Relaxed crystal structures

Tl2MnVCl6 (Fm-3m), relaxed in r2SCAN:
{"group": "Fm-3m", "cell": {"a": 9.964}, "sites": [["Tl", "8c", 0.25, 0.25, 0.25], ["Mn", "4a", 0, 0, 0], ["V", "4b", 0.5, 0.5, 0.5], ["Cl", "24e", 0.2513, 0, 0]]}

TlMnCrCl6 (F-43m), relaxed in r2SCAN:
{"group": "F-43m", "cell": {"a": 9.72}, "sites": [["Tl", "4c", 0.25, 0.25, 0.25], ["Mn", "4a", 0, 0, 0], ["Cr", "4b", 0.5, 0.5, 0.5], ["Cl", "24f", 0.2562, 0, 0]]}

TlMn2Cl6 (Pc), relaxed in r2SCAN:
{"group": "Pn", "cell": {"a": 6.838, "b": 6.841, "c": 9.765, "beta": 90.33}, "sites": [["Tl", "2a", 0.505, 0.2368, 0.25], ["Mn", "2a", 0.0029, 0.2496, -0.0001], ["Mn", "2a", 0.5035, 0.7504, 0.0007], ["Cl", "2a", 0.0325, 0.2536, 0.2443], ["Cl", "2a", 0.9612, 0.2489, 0.7562], ["Cl", "2a", 0.2292, 0.5298, 0.9879], ["Cl", "2a", 0.7828, 0.9644, 0.0232], ["Cl", "2a", 0.7226, 0.476, 0.0127], ["Cl", "2a", 0.2888, 0.029, 0.9776]]}

TlMnBr4 (R-3), relaxed in r2SCAN:
{"group": "R-3", "cell": {"a": 14.757, "c": 9.171}, "sites": [["Tl", "9d", 0.5, 0, 0.5], ["Mn", "9e", 0.5, 0, 0], ["Br", "18f", 0.8144, 0.8901, 0.1705], ["Br", "18f", 0.7509, 0.7563, 0.5448]]}

Tl4Mn3Cl12 (Im-3m), relaxed in r2SCAN:
{"group": "Im-3m", "cell": {"a": 9.921}, "sites": [["Tl", "8c", 0.25, 0.25, 0.25], ["Mn", "6b", 0, 0.5, 0.5], ["Cl", "12d", 0.25, 0, 0.5], ["Cl", "12e", 0.269, 0, 0]]}

Tl4Mn3Cl12 (I4/mmm), relaxed in r2SCAN:
{"group": "I4/mmm", "cell": {"a": 9.784, "c": 10.215}, "sites": [["Tl", "8f", 0.25, 0.25, 0.25], ["Mn", "2a", 0, 0, 0], ["Mn", "4c", 0, 0.5, 0], ["Cl", "4d", 0, 0.5, 0.25], ["Cl", "4e", 0, 0, 0.2266], ["Cl", "8i", 0.256, 0, 0], ["Cl", "8j", 0.2326, 0.5, 0]]}
